Relaxed structures from a DFT study of amorphous Al2Ca; melt-quenched

They can include metastable forms, forms that only their symmetry keeps from distorting, and reference structures, such as a clean host or a free molecule. Many lattices were held, and may come from another functional. Learned potentials proposed many of the starting structures, and made any amorphous part.

A cell of the glass (94 Al and 47 Ca atoms), relaxed in PBEsol with its volume free:
141
Lattice="14.8626 0 0 0 14.8626 0 0 0 14.8626" pbc="T T T"
Ca 2.22 4.613 0.092
Al 8.2 6.652 0.073
Ca 8.191 1.719 0.245
Al 13.53 1.63 0.28
Al 1.922 12.394 0.469
Ca 13.633 13.378 0.541
Ca 9.344 13.441 0.729
Ca 12.557 8.584 0.789
Ca 5.729 4.793 0.97
Ca 8.977 9.667 0.975
Al 6.083 14.293 1.129
Al 3.345 14.582 1.071
Al 1.181 1.707 1.193
Al 11.262 0.947 1.337
Al 9.229 4.414 1.343
Al 3.555 7.211 1.289
Al 6.178 8.112 1.323
Ca 0.518 10.17 1.498
Al 4.45 12.129 1.517
Al 10.411 6.731 1.608
Ca 12.486 4.146 1.696
Al 3.628 2.44 2.134
Al 11.857 11.344 2.367
Al 6.968 11.774 2.422
Al 1.114 14.184 2.649
Al 6.271 1.696 2.679
Ca 0.542 6.909 2.656
Al 8.077 6.726 2.845
Al 3.276 5.321 3.074
Al 1.096 3.769 3.182
Al 2.442 12.023 3.215
Al 7.45 4.065 3.347
Al 9.486 11.984 3.392
Al 11.383 13.942 3.385
Ca 13.69 1.164 3.521
Ca 3.95 9.378 3.548
Al 7.517 14.194 3.528
Al 13.999 12.506 3.613
Ca 9.57 1.772 3.717
Al 7.236 9.276 3.668
Al 13.437 9.676 3.784
Ca 4.314 14.473 3.93
Ca 10.596 8.814 3.962
Al 1.924 1.476 4.142
Ca 10.577 5.204 4.442
Al 13.874 4.657 4.501
Al 1 10.234 4.455
Ca 4.713 3.237 4.801
Ca 5.659 6.502 4.878
Al 13.474 7.216 5.001
Ca 5.744 11.794 5.417
Al 12.146 2.837 5.511
Al 8.725 10.78 5.487
Al 8.672 7.153 5.634
Al 9.066 13.62 5.653
Ca 1.16 13.457 5.794
Al 7.928 4.397 5.946
Ca 11.727 12.068 5.92
Al 11.387 0.358 6.047
Ca 1.744 6.433 5.951
Ca 6.976 1.074 6.342
Al 6.923 9.091 6.417
Al 3.055 1.321 6.529
Al 11.443 7.321 6.528
Al 2.456 10.568 6.558
Al 9.761 2.643 6.65
Ca 0.329 2.762 6.746
Al 4.333 8.773 6.793
Al 12.771 5.028 6.899
Ca 14.053 9.758 6.894
Al 4.497 14.179 7.118
Al 3.313 4.001 7.255
Al 9.872 9.266 7.307
Al 6.01 4.241 7.722
Al 13.458 0.031 7.802
Al 7.229 6.752 7.78
Al 4.515 6.39 8.223
Al 14.136 7.095 8.17
Ca 8.106 11.514 8.291
Ca 10.141 5.707 8.712
Ca 11.776 2.416 8.832
Al 8.288 3.109 8.807
Al 1.298 11.329 8.82
Al 13.742 12.435 8.8
Ca 9.646 14.666 8.836
Al 11.812 8.375 8.915
Al 11.428 10.99 8.902
Ca 4.326 11.632 8.898
Ca 1.728 14.437 8.862
Ca 2.272 8.227 9.008
Al 6.407 14.143 9.003
Al 5.915 8.903 9.09
Al 13.961 4.686 9.197
Ca 4.435 1.986 9.285
Al 1.844 4.539 9.307
Al 8.545 8.453 9.554
Ca 14.274 9.497 10.421
Ca 14.814 2.076 10.479
Al 12.665 14.503 10.492
Ca 6.868 5.805 10.56
Al 12.69 6.708 10.719
Al 3.6 6.029 10.836
Al 9.898 12.155 10.842
Al 9.548 3.826 11.168
Al 12.289 4.154 11.235
Al 2.53 10.593 11.163
Al 12.49 11.864 11.187
Al 5.051 14.532 11.19
Al 4.586 8.91 11.393
Ca 6.749 11.773 11.39
Ca 7.227 1.846 11.476
Al 2.513 0.573 11.656
Al 2.808 3.346 11.659
Ca 0.486 12.839 11.696
Ca 0.553 5.54 11.865
Ca 10.838 9.223 11.855
Al 2.081 8.109 12.018
Al 9.051 14.239 12.316
Al 5.034 4.46 12.661
Al 13.859 0.352 12.848
Al 13.709 7.871 12.881
Ca 7.254 8.657 12.858
Ca 11.08 1.775 12.998
Al 11.489 13.504 13.046
Al 13.489 10.535 13.246
Ca 3.862 12.804 13.184
Al 1.004 2.342 13.345
Al 9.111 11.495 13.28
Al 7.898 4.396 13.376
Al 4.22 6.871 13.437
Al 1.21 10.366 13.438
Al 6.664 14.2 13.419
Al 13.576 3.712 13.539
Ca 10.985 5.804 13.5
Ca 4.384 1.696 13.946
Al 1.46 14.677 14.015
Al 1.341 7.731 14.503
Ca 3.979 9.713 14.456
Al 11.421 11.306 14.601
Al 6.6 11.65 14.605
Al 14.133 6.076 14.754

A cell of the glass (94 Al and 47 Ca atoms), relaxed in PBEsol with its volume free:
141
Lattice="14.8484 0 0 0 14.8484 0 0 0 14.8484" pbc="T T T"
Al 2.505 13.838 0.042
Al 11.032 14.354 0.101
Al 9.802 11.716 0.231
Ca 5.66 7.524 0.263
Al 11.678 3.469 0.398
Al 5.808 14.402 0.542
Al 8.702 7.692 0.598
Al 0.594 0.573 1.01
Al 5.544 4.336 0.981
Ca 11.528 6.588 1.269
Ca 0.41 11.371 1.317
Al 13.34 13.834 1.259
Al 14.767 7.03 1.399
Al 10.137 1.609 1.561
Ca 5.998 10.934 1.573
Ca 3.527 1.374 1.789
Al 12.908 9.31 1.941
Ca 2.884 5.893 2.039
Al 3.039 9.778 2.115
Al 11.764 11.859 2.185
Al 3.167 12.637 2.323
Ca 7.138 1.907 2.367
Ca 13.272 1.945 2.505
Ca 8.6 13.495 2.644
Al 13.918 4.909 2.764
Ca 9.504 9.724 2.765
Ca 7.421 6.327 3.038
Al 5.51 13.778 3.149
Al 4.893 8.248 3.176
Al 0.69 8.967 3.345
Al 11.598 14.382 3.362
Al 4.719 3.796 3.471
Ca 10.683 4.158 3.499
Al 13.188 7.284 3.865
Ca 0.264 13.85 3.935
Al 9.69 1.327 4.268
Al 0.829 6.265 4.304
Ca 1.471 2.892 4.421
Al 10.516 7.193 4.408
Al 7.173 11.169 4.515
Al 5.104 1.384 4.559
Al 3.315 14.21 4.612
Al 10.548 12.243 4.722
Al 4.794 6.107 4.847
Ca 4.024 10.882 4.783
Al 2.77 8.025 4.933
Ca 12.944 10.343 4.859
Al 12.207 1.417 5.248
Ca 7.333 3.598 5.302
Al 6.516 8.681 5.25
Al 7.46 0.413 5.457
Al 1.05 10.56 5.694
Al 5.646 13.229 5.825
Ca 13.294 4.6 5.853
Al 12.656 13.615 5.867
Al 4.151 3.395 6.11
Al 7.879 6.548 6.118
Al 0.092 8.03 6.138
Al 8.354 12.803 6.165
Ca 9.362 9.39 6.45
Al 1.7 0.151 6.509
Al 10.41 2.992 6.497
Al 12.155 7.772 6.513
Al 10.392 5.652 6.623
Al 0.111 12.791 6.942
Al 4.286 0.662 6.985
Ca 2.293 5.741 7.055
Al 4.627 7.895 7.182
Al 11.253 11.638 7.221
Al 5.625 5.382 7.266
Al 8.172 1.99 7.542
Ca 10.388 14.819 7.518
Ca 13.983 1.104 7.584
Al 2.041 2.638 7.58
Al 2.449 9.264 7.582
Ca 3.102 12.51 7.688
Ca 6.114 10.684 7.785
Al 13.839 6.569 8.201
Al 7.086 7.717 8.415
Ca 14.063 9.821 8.464
Ca 6.741 14.283 8.531
Al 0.029 4.173 8.597
Al 8.941 12.096 8.579
Al 12.887 13.162 8.551
Ca 8.269 4.766 8.715
Ca 5.456 2.728 8.939
Ca 11.782 3.712 9.509
Al 8.606 9.65 9.475
Ca 10.559 7.295 9.582
Ca 2.869 0.672 9.863
Al 8.69 1.832 10.038
Ca 4.862 5.803 10.131
Al 2.302 3.818 10.158
Ca 1.618 7.207 10.195
Al 0.013 2.101 10.251
Ca 11.309 11.379 10.356
Ca 0.37 12.71 10.39
Al 9.367 14.118 10.39
Al 4.658 13.09 10.517
Al 13.463 7.085 10.689
Ca 3.279 10.321 10.935
Ca 7.285 11.629 11.344
Ca 12.511 14.769 11.328
Al 14.796 4.609 11.408
Al 9.295 4.959 11.565
Al 7.073 3.507 11.714
Ca 7.094 7.76 11.652
Al 14.632 9.385 11.844
Al 4.368 2.86 11.889
Ca 6.797 0.22 12.046
Al 9.534 9.669 12.014
Al 11.943 8.665 12.224
Al 13.161 2.73 12.264
Al 2.598 13.441 12.257
Al 4.067 7.553 12.394
Al 2.4 5.353 12.688
Ca 10.126 2.032 12.787
Ca 12.04 5.438 12.838
Ca 1.315 1.582 12.918
Al 9.668 13.398 12.884
Al 0.014 6.743 13.008
Al 9.691 7.221 13.086
Al 1.108 11.341 13.141
Al 5.259 5.108 13.213
Al 5.015 12.691 13.218
Al 5.252 9.941 13.314
Al 4.12 0.674 13.506
Al 14.835 13.71 13.611
Ca 12.609 11.589 13.686
Al 7.877 9.84 14.086
Al 6.21 2.339 14.183
Al 13.187 1.158 14.338
Ca 1.959 8.538 14.344
Al 7.488 12.678 14.279
Al 3.36 3.481 14.38
Al 13.575 8.654 14.358
Ca 8.501 4.583 14.64
Al 10.823 9.243 14.737
Al 3.295 11.233 14.66
Al 8.367 0.45 14.764
Ca 0.076 4.085 14.811

A cell of the glass (94 Al and 47 Ca atoms), relaxed in PBEsol with its volume free:
141
Lattice="14.8591 0 0 0 14.8591 0 0 0 14.8591" pbc="T T T"
Al 6.504 6.73 0.149
Al 10.134 8.127 0.062
Ca 2.088 9.382 0.228
Al 7.933 0.847 0.265
Al 2.644 13.375 0.344
Al 12.842 3.009 0.409
Al 0.016 7.051 0.494
Al 8.96 5.683 0.62
Al 12.219 0.32 0.652
Ca 3.489 6.049 0.86
Al 5.303 9.075 1.001
Ca 10.08 2.769 1.219
Ca 5.256 14.803 1.275
Al 13.101 12.798 1.434
Ca 12.031 6.068 1.47
Al 0.765 11.978 1.532
Al 6.513 11.568 1.588
Ca 6.314 3.818 1.947
Al 8.139 8.026 1.907
Ca 0.504 0.331 2.043
Al 3.064 2.902 1.979
Al 3.934 11.207 2.137
Ca 0.276 4.331 2.206
Al 8.893 10.642 2.21
Ca 9.417 13.739 2.354
Ca 13.485 9.234 2.55
Al 5.822 6.843 2.807
Al 1.236 7.442 2.793
Al 12.972 2.251 2.899
Al 8.102 1.573 3.007
Al 3.69 8.52 3.145
Al 1.553 10.133 3.211
Al 11.397 11.558 3.172
Al 2.537 13.112 3.238
Al 12.317 14.56 3.344
Al 10.274 8.751 3.421
Al 3.477 0.723 3.498
Ca 9.096 5.52 3.887
Al 12.166 4.544 4.074
Ca 6.6 9.63 4.217
Al 5.91 1.368 4.27
Ca 5.624 13.017 4.251
Al 1.557 2.401 4.373
Ca 3.11 5.427 4.359
Al 14.212 6.303 4.398
Ca 14.49 12.294 4.441
Al 9.405 11.143 4.9
Al 14.138 0.786 5.011
Ca 10.663 1.982 4.955
Al 11.828 7.303 4.955
Al 6.213 4.055 5.096
Al 3.143 11.086 5.122
Al 8.101 14.798 5.158
Al 6.596 6.706 5.32
Al 12.137 10.051 5.291
Al 14.259 3.629 5.395
Al 3.968 2.479 5.607
Al 4.107 8.425 5.801
Ca 0.535 8.862 5.825
Ca 2.198 14.523 6.008
Ca 11.232 13.551 6.085
Al 7.747 2.302 6.459
Ca 9.22 8.339 6.606
Al 7.902 12.537 6.709
Al 4.838 5.534 6.933
Al 0.045 5.933 7.04
Al 14.287 13.843 7.074
Ca 11.851 5.013 7.211
Ca 5.656 14.84 7.223
Al 2.58 6.723 7.278
Al 1.425 11.722 7.329
Al 10.744 10.862 7.364
Al 13.451 11.347 7.392
Ca 1.977 3.593 7.56
Al 6.127 7.967 7.602
Al 8.896 0.158 7.733
Ca 7.987 5.143 7.702
Ca 5.06 11.184 7.712
Al 5.482 3.113 7.758
Al 10.059 2.512 7.884
Ca 13.247 1.815 7.96
Al 2.629 9.272 8.002
Ca 12.596 8.263 8.133
Al 0.958 0.181 8.834
Al 2.914 13.327 8.838
Al 7.899 10.881 8.91
Al 9.974 12.786 8.897
Al 0.179 9.939 9.001
Al 12.581 13.528 9.097
Al 14.496 4.573 9.347
Al 10.159 6.73 9.377
Al 10.1 9.629 9.493
Al 7.407 13.618 9.489
Ca 3.803 1.325 9.625
Al 4.517 8.563 9.646
Ca 7.595 2.235 9.902
Ca 5.019 5.372 9.99
Ca 1.265 7.133 10.004
Al 12.387 10.978 10.033
Al 0.142 12.513 9.984
Al 10.443 3.846 10.063
Al 0.74 2.307 10.346
Al 12.436 5.784 10.42
Ca 7.538 8.226 10.375
Ca 10.61 0.55 10.476
Al 4.936 13.222 10.529
Al 13.816 0.362 10.75
Ca 2.745 10.831 10.754
Al 8.414 5.325 10.875
Al 5.969 10.76 10.919
Al 12.897 3.043 11.036
Ca 8.982 12.111 11.736
Al 0.869 4.534 11.841
Ca 2.071 14.299 11.879
Ca 11.111 8.394 11.961
Ca 14.582 9.668 12.03
Al 2.851 2.476 12.263
Al 13.736 6.737 12.55
Ca 5.889 0.508 12.705
Al 3.595 5.033 12.738
Ca 4.689 7.987 12.715
Ca 12.932 13.175 12.734
Al 8.999 1.826 12.865
Ca 10.929 4.704 13.051
Al 8.422 6.876 13.077
Al 11.676 1.64 13.211
Ca 6.897 4.17 13.23
Al 1.594 6.884 13.155
Ca 14.718 1.668 13.371
Al 1.202 11.909 13.517
Ca 4.801 11.789 13.689
Ca 7.65 9.783 14.004
Al 10.058 14.363 13.951
Al 14.289 4.769 14.134
Al 1.862 3.766 14.423
Al 4.487 2.968 14.518
Al 12.817 8.493 14.456
Al 7.625 13.078 14.52
Al 2.627 1.12 14.668
Al 13.923 10.885 14.668
Ca 10.879 11.186 14.839
